Relaxed structures from a DFT study of an adatom of Au on free-standing monolayer SnS (puckered)

They can include metastable forms and reference structures, such as a clean host or a free molecule. Learned potentials proposed many of the starting structures, and made any amorphous part.

A slab (AuS50Sn50, charge +2, net moment 3 μB), relaxed in r2SCAN+rVV10:
101
Lattice="19.7938 0 0 0 21.7673 0 0 0 19" pbc="T T F"
Sn 0.023 0.03 7.047
Sn 15.816 0.03 7.043
Sn 3.972 21.742 7.087
Sn 7.919 21.745 7.082
Sn 11.866 21.742 7.086
Sn 3.952 4.396 7.18
Sn 7.918 4.389 7.174
Sn 11.886 4.394 7.177
Sn 3.954 13.03 7.206
Sn 7.919 13.045 7.2
Sn 11.884 13.029 7.205
Sn 15.842 13.022 7.227
Sn 19.79 13.022 7.228
Sn 0.003 17.396 7.199
Sn 3.955 17.411 7.182
Sn 7.919 17.386 7.167
Sn 11.884 17.411 7.18
Sn 15.835 17.395 7.196
Sn 15.902 4.298 7.281
Sn 19.73 4.301 7.283
Sn 3.944 8.702 7.269
Sn 7.92 8.714 7.256
Sn 11.894 8.702 7.269
Sn 15.847 8.672 7.293
Sn 19.784 8.672 7.293
S 5.94 2.644 7.534
S 9.898 2.643 7.534
S 1.99 20.014 7.529
S 5.948 20.003 7.534
S 9.889 20.003 7.533
S 13.849 20.014 7.526
S 1.993 2.632 7.56
S 13.845 2.63 7.56
S 5.938 11.304 7.649
S 9.9 11.303 7.649
S 1.969 15.679 7.639
S 5.932 15.662 7.604
S 9.906 15.663 7.603
S 13.869 15.677 7.637
S 17.816 15.67 7.65
S 17.816 20.088 7.55
S 17.816 2.543 7.721
S 1.976 6.949 7.69
S 17.816 6.926 7.725
S 5.938 6.971 7.668
S 9.9 6.971 7.668
S 13.861 6.95 7.691
S 1.974 11.288 7.663
S 13.864 11.287 7.662
S 17.817 11.286 7.678
S 0.113 0.404 9.585
S 3.985 0.429 9.635
S 7.919 0.441 9.626
S 11.853 0.428 9.634
S 15.725 0.404 9.581
S 3.965 4.754 9.734
S 7.919 4.759 9.728
S 11.873 4.753 9.731
S 3.959 13.497 9.745
S 7.919 13.507 9.738
S 11.879 13.495 9.744
S 7.919 17.848 9.703
S 3.96 17.881 9.713
S 11.879 17.881 9.711
S 0.012 4.728 9.825
S 15.826 4.728 9.822
S 0.005 9.126 9.827
S 3.967 9.142 9.803
S 7.919 9.143 9.791
S 11.871 9.142 9.803
S 15.834 9.126 9.827
S 0.006 13.484 9.769
S 15.832 13.483 9.768
S 0.017 17.886 9.756
S 15.821 17.884 9.754
Sn 17.814 19.497 10.018
Sn 2.013 2.18 10.092
Sn 5.951 2.179 10.064
Sn 9.888 2.178 10.063
Sn 13.826 2.179 10.093
Sn 5.94 15.248 10.148
Sn 9.898 15.248 10.147
Sn 5.946 19.605 10.084
Sn 9.894 19.606 10.083
Sn 1.999 19.693 10.089
Sn 13.839 19.694 10.087
Sn 1.97 6.474 10.235
Sn 5.937 6.492 10.207
Sn 9.902 6.491 10.207
Sn 13.867 6.473 10.236
Sn 1.982 10.87 10.21
Sn 5.942 10.885 10.196
Sn 9.896 10.886 10.196
Sn 13.856 10.87 10.21
Sn 17.816 10.859 10.226
Sn 1.99 15.223 10.18
Sn 13.848 15.222 10.179
Sn 17.816 15.202 10.187
Sn 17.815 6.44 10.273
Sn 17.815 1.819 10.399
Au 17.808 21.268 11.957

A slab (AuS50Sn50, charge +2, net moment 1 μB), relaxed in r2SCAN+rVV10:
101
Lattice="19.7938 0 0 0 21.7673 0 0 0 19" pbc="T T F"
Sn 0 8.69 7.446
Sn 7.929 4.286 7.529
Sn 11.865 4.286 7.528
Sn 0.001 4.403 7.532
Sn 4.005 4.353 7.477
Sn 15.79 4.353 7.477
Sn 3.994 8.691 7.464
Sn 7.943 8.681 7.474
Sn 11.85 8.681 7.474
Sn 15.799 8.691 7.464
Sn 0 12.989 7.471
Sn 3.986 13.021 7.49
Sn 15.807 13.02 7.489
Sn 7.925 13.072 7.535
Sn 11.867 13.071 7.534
Sn 0.001 17.26 7.512
Sn 0 0.011 7.669
Sn 3.931 0.036 7.736
Sn 15.86 0.037 7.733
Sn 3.95 17.423 7.665
Sn 15.84 17.42 7.662
Sn 7.911 17.478 7.686
Sn 11.88 17.479 7.686
Sn 7.905 21.743 7.657
Sn 11.886 21.743 7.656
S 9.896 6.938 7.938
S 1.997 6.977 7.907
S 5.974 6.97 7.936
S 13.82 6.97 7.935
S 17.796 6.976 7.907
S 1.999 11.287 7.915
S 5.978 11.307 7.946
S 13.815 11.306 7.945
S 17.794 11.287 7.915
S 9.897 2.547 8.03
S 5.938 2.579 8.025
S 13.855 2.579 8.023
S 2.014 2.699 8.029
S 17.781 2.699 8.027
S 9.896 11.356 7.969
S 2.013 15.608 8.002
S 17.781 15.609 8.002
S 5.92 15.729 8.082
S 9.896 15.749 8.077
S 13.87 15.729 8.083
S 9.895 20.024 8.147
S 13.903 20.042 8.148
S 5.889 20.042 8.151
S 1.921 20.054 8.216
S 17.869 20.05 8.209
S 3.992 4.871 10.005
S 15.802 4.87 10.005
S 0 9.122 9.983
S 3.98 9.129 10.001
S 7.938 9.131 10.013
S 11.854 9.131 10.013
S 15.813 9.129 10
S 0 13.386 10.022
S 3.984 13.406 10.042
S 15.809 13.405 10.042
S 0.005 0.983 10.114
S 7.93 4.793 10.052
S 11.864 4.794 10.051
S 0 4.885 10.058
S 7.923 13.488 10.087
S 11.869 13.487 10.087
S 0.001 17.576 10.071
S 7.905 0.446 10.192
S 11.889 0.444 10.191
S 15.86 0.534 10.247
S 7.891 17.873 10.235
S 11.901 17.876 10.236
S 3.934 0.534 10.25
S 3.926 17.814 10.255
S 15.861 17.811 10.256
Sn 9.897 6.531 10.487
Sn 2 6.62 10.459
Sn 5.99 6.566 10.485
Sn 13.805 6.565 10.485
Sn 17.794 6.619 10.459
Sn 1.991 10.844 10.457
Sn 17.802 10.844 10.456
Sn 5.958 10.851 10.481
Sn 9.897 10.854 10.502
Sn 13.835 10.851 10.481
Sn 1.982 15.077 10.532
Sn 17.812 15.075 10.532
Sn 5.961 2.222 10.582
Sn 9.897 2.186 10.579
Sn 13.834 2.222 10.58
Sn 2.147 2.497 10.598
Sn 17.653 2.494 10.595
Sn 5.935 15.148 10.589
Sn 13.856 15.145 10.59
Sn 9.896 15.214 10.587
Sn 1.895 19.303 10.632
Sn 17.892 19.282 10.615
Sn 5.943 19.63 10.682
Sn 9.894 19.583 10.686
Sn 13.843 19.638 10.679
Au 19.761 20.901 11.554

A slab (AuS50Sn50, charge +1), relaxed in r2SCAN+rVV10:
101
Lattice="19.7938 0 0 0 21.7673 0 0 0 19" pbc="T T F"
Sn 0 8.679 7.443
Sn 4.007 4.352 7.499
Sn 15.788 4.353 7.501
Sn 3.995 8.68 7.458
Sn 7.945 8.671 7.463
Sn 11.849 8.671 7.463
Sn 15.799 8.679 7.458
Sn 0 12.994 7.48
Sn 3.987 13.027 7.496
Sn 15.807 13.026 7.497
Sn 7.925 13.084 7.538
Sn 11.868 13.083 7.538
Sn 0.001 17.267 7.51
Sn 7.928 4.282 7.556
Sn 11.867 4.283 7.555
Sn 0.001 4.399 7.561
Sn 0 0.035 7.686
Sn 3.928 0.047 7.746
Sn 15.864 0.048 7.745
Sn 3.948 17.432 7.667
Sn 15.843 17.429 7.665
Sn 7.911 17.483 7.675
Sn 11.881 17.484 7.677
Sn 7.905 21.753 7.664
Sn 11.886 21.753 7.663
S 9.897 6.921 7.93
S 1.997 6.962 7.907
S 5.976 6.956 7.93
S 13.819 6.956 7.93
S 17.797 6.961 7.907
S 1.998 11.292 7.906
S 5.978 11.312 7.93
S 13.816 11.311 7.931
S 17.795 11.292 7.907
S 9.898 2.538 8.048
S 5.936 2.57 8.047
S 13.858 2.57 8.045
S 9.897 11.365 7.951
S 2.011 15.614 7.997
S 17.783 15.616 7.998
S 2.017 2.694 8.055
S 17.779 2.694 8.053
S 5.913 15.735 8.073
S 13.878 15.734 8.075
S 9.897 15.75 8.066
S 5.885 20.044 8.138
S 9.896 20.025 8.13
S 13.907 20.044 8.136
S 1.915 20.063 8.215
S 17.875 20.058 8.208
S 3.993 4.868 10.021
S 15.802 4.866 10.022
S 0 9.118 9.976
S 3.982 9.126 9.989
S 7.942 9.129 9.997
S 11.852 9.129 9.997
S 15.812 9.126 9.99
S 0 13.39 10.026
S 3.981 13.41 10.044
S 15.812 13.409 10.045
S 0.006 0.983 10.134
S 7.93 4.788 10.071
S 11.865 4.788 10.07
S 0 4.88 10.08
S 7.92 13.493 10.085
S 11.872 13.491 10.086
S 0.002 17.583 10.063
S 7.903 0.431 10.2
S 11.892 0.429 10.199
S 7.89 17.876 10.223
S 11.902 17.88 10.225
S 3.932 0.517 10.261
S 15.863 0.518 10.259
S 3.926 17.822 10.254
S 15.861 17.818 10.256
Sn 1.993 10.841 10.443
Sn 17.801 10.84 10.444
Sn 9.898 6.535 10.478
Sn 2.002 6.621 10.457
Sn 5.991 6.571 10.477
Sn 13.804 6.57 10.478
Sn 17.793 6.621 10.457
Sn 13.833 10.85 10.462
Sn 5.961 10.851 10.461
Sn 9.897 10.858 10.479
Sn 1.983 15.083 10.525
Sn 17.812 15.08 10.525
Sn 5.96 2.212 10.601
Sn 9.897 2.177 10.594
Sn 13.837 2.213 10.6
Sn 2.152 2.493 10.621
Sn 17.649 2.49 10.618
Sn 5.934 15.156 10.578
Sn 9.895 15.223 10.574
Sn 13.857 15.152 10.58
Sn 1.898 19.309 10.623
Sn 17.89 19.284 10.605
Sn 5.949 19.642 10.662
Sn 9.894 19.591 10.664
Sn 13.836 19.652 10.661
Au 19.759 20.886 11.557

A slab (AuS50Sn50, charge +1), relaxed in r2SCAN+rVV10:
101
Lattice="19.7938 0 0 0 21.7673 0 0 0 19" pbc="T T F"
Sn 0.097 0.078 7.169
Sn 15.74 0.079 7.173
Sn 4.013 21.762 7.244
Sn 11.823 21.76 7.245
Sn 3.989 4.392 7.262
Sn 7.918 4.361 7.278
Sn 11.847 4.392 7.261
Sn 7.918 17.38 7.332
Sn 7.917 21.751 7.256
Sn 15.857 4.353 7.358
Sn 19.773 4.352 7.357
Sn 3.946 8.699 7.368
Sn 7.918 8.724 7.353
Sn 11.89 8.698 7.368
Sn 15.844 8.682 7.385
Sn 19.786 8.682 7.385
Sn -0.002 13.015 7.403
Sn 3.947 13.048 7.398
Sn 11.889 13.048 7.398
Sn 15.837 13.015 7.403
Sn 7.918 13.074 7.399
Sn 0.003 17.385 7.35
Sn 3.958 17.422 7.359
Sn 11.878 17.421 7.358
Sn 15.832 17.387 7.352
S 5.942 2.626 7.703
S 9.894 2.625 7.703
S 2.011 2.652 7.688
S 13.827 2.651 7.687
S 5.952 20.011 7.723
S 9.882 20.011 7.723
S 1.993 20.053 7.692
S 13.843 20.052 7.692
S 17.816 20.154 7.68
S 1.968 6.946 7.796
S 13.868 6.946 7.795
S 17.815 6.94 7.829
S 5.946 6.984 7.774
S 9.89 6.984 7.774
S 1.975 11.301 7.844
S 5.928 11.341 7.83
S 9.908 11.341 7.83
S 13.861 11.301 7.844
S 5.917 15.672 7.811
S 9.918 15.672 7.811
S 17.815 15.686 7.838
S 17.815 2.59 7.862
S 17.814 11.296 7.851
S 1.944 15.708 7.852
S 13.891 15.708 7.853
S 0.132 0.487 9.675
S 15.704 0.485 9.68
S 3.979 0.441 9.776
S 7.917 0.449 9.784
S 11.855 0.442 9.777
S 3.972 4.775 9.81
S 7.918 4.768 9.821
S 11.865 4.775 9.809
S 0.002 4.729 9.895
S 15.835 4.729 9.897
S 0.002 9.099 9.926
S 3.964 9.114 9.908
S 7.918 9.14 9.896
S 11.872 9.114 9.907
S 15.833 9.099 9.926
S 0 13.473 9.941
S 3.944 13.511 9.936
S 7.917 13.526 9.934
S 11.891 13.512 9.936
S 15.835 13.474 9.942
S 3.937 17.931 9.876
S 7.917 17.857 9.857
S 11.896 17.93 9.875
S 15.845 17.96 9.919
S 19.783 17.96 9.918
Sn 17.815 19.427 10.019
Sn 2.052 2.242 10.223
Sn 5.961 2.187 10.237
Sn 9.872 2.187 10.237
Sn 13.784 2.243 10.223
Sn 17.816 1.925 10.341
Sn 1.983 6.482 10.324
Sn 5.947 6.502 10.299
Sn 9.891 6.502 10.298
Sn 13.854 6.482 10.324
Sn 5.939 15.261 10.347
Sn 9.896 15.261 10.347
Sn 5.958 19.617 10.274
Sn 9.876 19.616 10.274
Sn 2.052 19.791 10.256
Sn 13.782 19.79 10.256
Sn 17.816 6.464 10.354
Sn 1.98 10.828 10.372
Sn 13.855 10.828 10.372
Sn 17.815 10.819 10.381
Sn 5.935 10.855 10.355
Sn 9.901 10.855 10.355
Sn 1.986 15.201 10.378
Sn 13.85 15.202 10.379
Sn 17.815 15.171 10.368
Au 17.815 21.188 11.831

A slab (AuS50Sn50, net moment 1 μB), relaxed in r2SCAN+rVV10:
101
Lattice="19.7938 0 0 0 21.7673 0 0 0 19" pbc="T T F"
Sn 0 8.705 7.327
Sn 3.978 8.701 7.321
Sn 7.934 8.698 7.305
Sn 11.86 8.698 7.304
Sn 15.815 8.701 7.321
Sn 7.922 13.064 7.334
Sn 11.872 13.064 7.334
Sn 7.917 4.296 7.404
Sn 11.877 4.297 7.405
Sn 0 4.38 7.415
Sn 3.994 4.353 7.374
Sn 15.8 4.353 7.374
Sn 0 13.068 7.382
Sn 3.96 13.067 7.363
Sn 15.833 13.067 7.363
Sn 0 17.42 7.541
Sn 3.961 17.408 7.511
Sn 7.916 17.446 7.463
Sn 11.879 17.446 7.463
Sn 15.833 17.409 7.511
Sn 0.001 21.689 7.536
Sn 7.892 21.753 7.517
Sn 11.903 21.754 7.517
Sn 3.898 21.761 7.617
Sn 15.897 21.762 7.618
S 9.897 11.319 7.744
S 1.988 6.979 7.772
S 5.957 6.977 7.773
S 9.897 6.959 7.758
S 13.837 6.977 7.773
S 17.806 6.979 7.772
S 1.981 11.328 7.779
S 5.94 11.335 7.756
S 13.853 11.335 7.756
S 17.812 11.328 7.779
S 5.954 15.674 7.839
S 9.897 15.718 7.845
S 13.84 15.673 7.839
S 5.934 2.583 7.896
S 9.897 2.568 7.881
S 13.859 2.584 7.896
S 2.01 2.684 7.894
S 17.783 2.686 7.894
S 1.974 15.673 7.908
S 17.82 15.673 7.908
S 9.897 20.032 7.941
S 5.893 20.034 7.985
S 13.902 20.034 7.985
S 1.926 20.026 8.168
S 17.869 20.026 8.168
S 3.974 9.154 9.847
S 7.926 9.157 9.83
S 11.867 9.157 9.83
S 15.82 9.154 9.848
S 7.929 4.824 9.911
S 11.864 4.824 9.912
S 0 4.878 9.931
S 3.987 4.868 9.891
S 15.806 4.869 9.892
S 0 9.146 9.857
S 0 13.437 9.925
S 3.979 13.455 9.903
S 7.934 13.461 9.867
S 11.861 13.461 9.867
S 15.815 13.455 9.903
S 7.915 0.443 10.042
S 11.879 0.444 10.043
S -0.001 0.867 9.958
S 7.919 17.831 10.01
S 11.875 17.832 10.01
S 3.94 0.515 10.121
S 15.855 0.515 10.121
S 0 17.704 10.11
S 4.032 17.703 10.058
S 15.762 17.703 10.058
Sn 1.999 6.612 10.314
Sn 5.976 6.59 10.315
Sn 9.897 6.569 10.303
Sn 13.817 6.59 10.315
Sn 17.795 6.612 10.315
Sn 1.989 10.874 10.306
Sn 5.956 10.887 10.289
Sn 9.897 10.897 10.281
Sn 13.837 10.887 10.29
Sn 17.805 10.874 10.306
Sn 5.958 2.208 10.444
Sn 9.897 2.184 10.424
Sn 13.837 2.209 10.445
Sn 1.99 15.142 10.42
Sn 17.803 15.142 10.42
Sn 5.945 15.203 10.367
Sn 9.897 15.178 10.358
Sn 13.849 15.202 10.367
Sn 2.095 2.426 10.454
Sn 17.698 2.427 10.455
Sn 5.937 19.524 10.493
Sn 13.858 19.525 10.494
Sn 9.897 19.566 10.459
Sn 1.967 19.386 10.666
Sn 17.828 19.386 10.666
Au 0 20.959 11.696

A slab (AuS50Sn50, net moment 1 μB), relaxed in r2SCAN+rVV10:
101
Lattice="19.7938 0 0 0 21.7673 0 0 0 19" pbc="T T F"
Sn 0.031 0.049 7.054
Sn 15.805 0.048 7.05
Sn 3.956 4.365 7.132
Sn 7.919 4.357 7.135
Sn 11.88 4.367 7.134
Sn 7.919 17.399 7.145
Sn 3.975 21.757 7.117
Sn 7.918 21.76 7.122
Sn 11.861 21.757 7.116
Sn 15.899 4.275 7.204
Sn 19.73 4.275 7.203
Sn 3.943 8.697 7.171
Sn 7.918 8.71 7.165
Sn 11.894 8.697 7.172
Sn 15.846 8.675 7.186
Sn 19.785 8.675 7.186
Sn 15.839 13.045 7.186
Sn 19.791 13.045 7.186
Sn 3.952 13.058 7.176
Sn 7.919 13.074 7.173
Sn 11.885 13.058 7.176
Sn -0.001 17.418 7.176
Sn 3.955 17.426 7.16
Sn 11.882 17.427 7.16
Sn 15.837 17.419 7.176
S 1.988 20.035 7.546
S 13.849 20.034 7.546
S 17.815 20.108 7.519
S 1.992 2.616 7.564
S 5.94 2.626 7.558
S 9.897 2.626 7.558
S 13.844 2.617 7.565
S 17.816 6.946 7.635
S 1.974 6.955 7.602
S 5.939 6.976 7.588
S 9.898 6.976 7.589
S 13.863 6.955 7.603
S 1.976 11.321 7.615
S 5.934 11.339 7.602
S 9.903 11.339 7.603
S 13.862 11.321 7.616
S 17.815 11.318 7.623
S 1.96 15.701 7.616
S 5.93 15.677 7.591
S 9.908 15.677 7.592
S 13.877 15.702 7.617
S 17.815 15.692 7.623
S 5.947 20.021 7.562
S 9.89 20.021 7.563
S 17.815 2.526 7.72
S 0.101 0.401 9.578
S 3.978 0.435 9.647
S 7.918 0.444 9.648
S 11.858 0.435 9.646
S 15.734 0.402 9.574
S 0.004 4.753 9.729
S 3.961 4.779 9.667
S 7.918 4.788 9.669
S 11.876 4.78 9.669
S 15.833 4.753 9.73
S 0.004 9.131 9.716
S 3.964 9.144 9.7
S 11.873 9.144 9.701
S 15.834 9.131 9.716
S 7.919 9.151 9.695
S 0.003 13.498 9.717
S 3.953 13.515 9.706
S 7.919 13.519 9.702
S 11.885 13.515 9.706
S 15.834 13.499 9.717
S 0 17.907 9.723
S 3.953 17.884 9.681
S 7.919 17.851 9.672
S 11.885 17.885 9.682
S 15.839 17.909 9.723
Sn 17.817 19.53 9.983
Sn 2.005 2.178 10.092
Sn 5.948 2.178 10.087
Sn 9.887 2.179 10.087
Sn 13.831 2.178 10.093
Sn 1.965 6.494 10.131
Sn 5.934 6.515 10.114
Sn 9.902 6.515 10.115
Sn 13.872 6.495 10.132
Sn 1.98 10.863 10.143
Sn 5.937 10.879 10.129
Sn 9.899 10.88 10.13
Sn 13.857 10.862 10.144
Sn 1.986 15.232 10.143
Sn 13.851 15.233 10.143
Sn 17.816 15.21 10.148
Sn 5.94 15.256 10.123
Sn 9.897 15.256 10.124
Sn 5.944 19.594 10.099
Sn 9.893 19.594 10.101
Sn 1.999 19.689 10.1
Sn 13.839 19.691 10.101
Sn 17.815 6.469 10.164
Sn 17.816 10.854 10.151
Sn 17.814 1.846 10.352
Au 17.801 21.274 11.95

A slab (AuS50Sn50, charge +1), relaxed in HSE06:
101
Lattice="19.8228 0 0 0 22.1929 0 0 0 19" pbc="T T F"
Sn 0 8.841 7.445
Sn 4.013 4.44 7.513
Sn 15.81 4.44 7.513
Sn 4 8.844 7.458
Sn 7.957 8.839 7.46
Sn 11.866 8.839 7.46
Sn 15.823 8.844 7.458
Sn 0 13.235 7.467
Sn 3.993 13.271 7.484
Sn 7.936 13.334 7.531
Sn 11.886 13.334 7.53
Sn 15.829 13.269 7.484
Sn 0.001 17.566 7.462
Sn 7.943 4.365 7.554
Sn 11.88 4.365 7.553
Sn 0.001 4.491 7.574
Sn -0.001 0.052 7.724
Sn 3.936 0.056 7.748
Sn 15.884 0.056 7.746
Sn 3.947 17.765 7.662
Sn 7.92 17.834 7.676
Sn 11.9 17.835 7.677
Sn 15.872 17.762 7.66
Sn 7.916 22.181 7.665
Sn 11.903 22.181 7.664
S 2 7.122 7.864
S 5.985 7.118 7.88
S 9.911 7.089 7.882
S 13.839 7.118 7.88
S 17.824 7.121 7.864
S 2.002 11.534 7.851
S 17.82 11.533 7.851
S 5.989 11.559 7.879
S 9.911 11.617 7.9
S 13.834 11.558 7.878
S 2.018 15.93 7.928
S 17.805 15.932 7.928
S 9.912 2.612 8.001
S 5.95 2.653 8.001
S 13.872 2.653 7.999
S 2.016 2.776 8.018
S 17.809 2.776 8.016
S 5.92 16.079 8.025
S 9.911 16.103 8.019
S 13.9 16.079 8.027
S 9.91 20.447 8.076
S 5.889 20.47 8.089
S 13.932 20.471 8.086
S 1.922 20.49 8.169
S 17.897 20.485 8.161
S 4 4.988 10.026
S 15.823 4.987 10.026
S 0 9.322 9.969
S 3.989 9.331 9.982
S 7.953 9.336 9.987
S 11.87 9.336 9.987
S 15.834 9.33 9.981
S 0 13.673 10.005
S 3.987 13.698 10.024
S 15.836 13.697 10.024
S 0.001 17.935 10.007
S 7.944 4.912 10.059
S 11.879 4.912 10.058
S 0 5.002 10.084
S 7.931 13.792 10.07
S 11.89 13.79 10.07
S 7.916 0.463 10.192
S 11.907 0.461 10.191
S 15.872 0.576 10.247
S 0.004 0.997 10.179
S 3.909 18.206 10.244
S 15.909 18.202 10.246
S 7.896 18.27 10.214
S 11.925 18.275 10.215
S 3.951 0.575 10.25
Sn 2.008 6.746 10.406
Sn 6.002 6.698 10.419
Sn 9.912 6.661 10.42
Sn 13.822 6.697 10.418
Sn 17.816 6.745 10.406
Sn 1.995 11.05 10.38
Sn 17.827 11.049 10.38
Sn 5.97 11.061 10.401
Sn 9.911 11.068 10.419
Sn 13.852 11.06 10.4
Sn 9.912 2.211 10.539
Sn 5.978 2.261 10.548
Sn 13.846 2.262 10.546
Sn 1.984 15.373 10.451
Sn 13.884 15.447 10.519
Sn 17.839 15.372 10.451
Sn 5.937 15.451 10.518
Sn 9.911 15.524 10.515
Sn 17.942 19.649 10.532
Sn 1.875 19.671 10.549
Sn 2.153 2.537 10.573
Sn 17.675 2.536 10.569
Sn 5.948 20.032 10.604
Sn 9.908 19.987 10.604
Sn 13.867 20.041 10.602
Au 19.787 21.268 11.555

A slab (AuS50Sn50, net moment 1 μB), relaxed in HSE06:
101
Lattice="19.8228 0 0 0 22.1929 0 0 0 19" pbc="T T F"
Sn 0.027 0.024 7.053
Sn 15.83 0.023 7.052
Sn 3.958 4.437 7.121
Sn 7.929 4.429 7.119
Sn 11.899 4.437 7.121
Sn 3.96 17.745 7.148
Sn 7.929 17.715 7.129
Sn 11.898 17.745 7.148
Sn 3.981 22.164 7.098
Sn 7.929 22.165 7.098
Sn 11.876 22.164 7.098
Sn 15.926 4.342 7.203
Sn 19.754 4.342 7.203
Sn 15.87 8.832 7.192
Sn 19.811 8.832 7.192
Sn 3.946 8.853 7.172
Sn 7.929 8.866 7.162
Sn 11.911 8.853 7.171
Sn 3.955 13.294 7.177
Sn 7.929 13.312 7.173
Sn 11.903 13.294 7.177
Sn 15.862 13.281 7.19
Sn 19.818 13.281 7.19
Sn 15.864 17.742 7.172
Sn 19.817 17.741 7.172
S 1.992 2.682 7.504
S 5.946 2.696 7.492
S 9.911 2.696 7.492
S 13.866 2.682 7.503
S 5.945 7.13 7.538
S 9.912 7.13 7.538
S 5.936 15.993 7.536
S 9.922 15.993 7.536
S 1.992 20.439 7.484
S 5.956 20.425 7.495
S 9.902 20.425 7.495
S 13.865 20.439 7.483
S 17.84 20.508 7.502
S 1.975 7.11 7.56
S 13.883 7.11 7.56
S 17.84 7.1 7.597
S 1.976 11.555 7.576
S 5.941 11.576 7.559
S 9.916 11.576 7.558
S 13.882 11.555 7.575
S 17.84 11.553 7.586
S 1.959 16.024 7.569
S 13.899 16.024 7.569
S 17.84 16.011 7.577
S 17.84 2.591 7.694
S 0.106 0.419 9.566
S 15.751 0.419 9.565
S 3.986 0.455 9.62
S 7.929 0.467 9.614
S 11.871 0.454 9.619
S 3.967 4.885 9.649
S 7.929 4.893 9.646
S 11.891 4.885 9.649
S 7.929 18.213 9.645
S 0.006 4.863 9.719
S 15.851 4.863 9.719
S 0.002 9.326 9.714
S 3.969 9.336 9.693
S 7.929 9.344 9.684
S 11.889 9.337 9.693
S 15.855 9.325 9.714
S 0.001 13.78 9.711
S 3.956 13.798 9.696
S 7.929 13.802 9.691
S 11.902 13.798 9.696
S 15.857 13.781 9.711
S 3.962 18.25 9.658
S 11.896 18.251 9.658
S 15.865 18.279 9.707
S 19.816 18.278 9.707
Sn 2.013 2.204 10.021
Sn 5.958 2.203 10.01
Sn 9.9 2.203 10.01
Sn 13.844 2.203 10.02
Sn 17.841 19.899 9.958
Sn 5.956 19.962 10.024
Sn 9.902 19.962 10.024
Sn 2.007 20.056 10.028
Sn 13.851 20.057 10.028
Sn 1.972 6.603 10.078
Sn 5.944 6.621 10.052
Sn 9.914 6.621 10.052
Sn 13.885 6.603 10.077
Sn 17.84 6.577 10.114
Sn 17.84 11.049 10.105
Sn 1.982 11.057 10.095
Sn 5.945 11.073 10.076
Sn 9.913 11.074 10.076
Sn 13.876 11.058 10.094
Sn 1.985 15.517 10.088
Sn 5.947 15.541 10.061
Sn 9.911 15.541 10.061
Sn 13.873 15.517 10.088
Sn 17.84 15.496 10.096
Sn 17.84 1.868 10.3
Au 17.84 21.654 11.948

A slab (AuS50Sn50, charge -1), relaxed in r2SCAN+rVV10:
101
Lattice="19.7938 0 0 0 21.7673 0 0 0 19" pbc="T T F"
Sn 3.958 13.066 6.948
Sn 7.918 13.051 6.946
Sn 11.878 13.065 6.948
Sn 15.872 17.433 6.882
Sn 19.759 17.432 6.882
Sn 7.92 0.009 6.965
Sn 7.919 4.344 6.975
Sn 15.85 4.334 6.977
Sn 19.781 4.333 6.977
Sn 3.94 4.352 6.97
Sn 11.899 4.352 6.972
Sn 3.957 8.714 6.963
Sn 7.919 8.706 6.952
Sn 11.88 8.713 6.963
Sn 15.841 8.732 6.98
Sn 19.791 8.732 6.979
Sn 0.003 13.099 7.009
Sn 15.832 13.095 7.006
Sn 3.941 17.394 6.952
Sn 7.919 17.414 6.956
Sn 11.899 17.394 6.954
Sn 15.922 21.64 6.974
Sn 19.71 21.642 6.973
Sn 3.923 21.753 6.976
Sn 11.915 21.752 6.976
S 17.815 15.701 7.256
S 1.976 2.622 7.394
S 5.925 2.615 7.393
S 9.913 2.616 7.395
S 13.863 2.623 7.395
S 17.816 2.607 7.414
S 1.973 6.989 7.393
S 5.941 6.972 7.382
S 9.895 6.97 7.383
S 13.865 6.989 7.394
S 17.816 6.996 7.404
S 1.99 11.33 7.38
S 5.946 11.319 7.373
S 9.891 11.319 7.374
S 13.844 11.326 7.379
S 17.816 11.352 7.412
S 1.99 15.663 7.373
S 5.946 15.68 7.381
S 9.893 15.681 7.382
S 13.849 15.663 7.374
S 17.817 19.908 7.405
S 1.97 19.992 7.399
S 5.937 20.048 7.385
S 9.902 20.048 7.385
S 13.867 19.992 7.401
S 0.028 17.727 9.436
S 15.811 17.733 9.436
S -0.002 0.408 9.502
S 3.94 0.424 9.5
S 11.898 0.425 9.501
S 15.841 0.405 9.504
S 7.919 0.454 9.491
S 0 4.809 9.5
S 3.958 4.811 9.492
S 7.919 4.793 9.495
S 11.881 4.811 9.494
S 15.838 4.809 9.501
S 7.919 9.148 9.475
S 0.005 9.179 9.503
S 3.965 9.158 9.483
S 11.872 9.156 9.483
S 15.833 9.18 9.504
S 0.033 13.496 9.534
S 3.979 13.492 9.472
S 7.919 13.496 9.472
S 11.858 13.492 9.471
S 15.801 13.488 9.532
S 3.969 17.852 9.48
S 7.919 17.865 9.479
S 11.869 17.85 9.482
Sn 1.936 2.143 9.917
Sn 13.903 2.142 9.918
Sn 17.816 2.103 9.94
Sn 5.918 2.168 9.916
Sn 9.92 2.168 9.918
Sn 1.976 6.541 9.919
Sn 5.937 6.539 9.909
Sn 9.9 6.539 9.91
Sn 13.862 6.541 9.92
Sn 17.816 6.535 9.926
Sn 1.978 10.925 9.913
Sn 5.939 10.888 9.902
Sn 9.899 10.886 9.903
Sn 13.858 10.926 9.912
Sn 17.816 10.917 9.935
Sn 1.974 15.244 9.917
Sn 5.937 15.224 9.906
Sn 9.899 15.225 9.906
Sn 13.864 15.24 9.917
Sn 17.812 15.364 9.918
Sn 1.942 19.528 9.918
Sn 13.895 19.529 9.92
Sn 5.934 19.591 9.908
Sn 9.905 19.59 9.908
Sn 17.818 19.227 10.315
Au 17.827 17.206 12.118
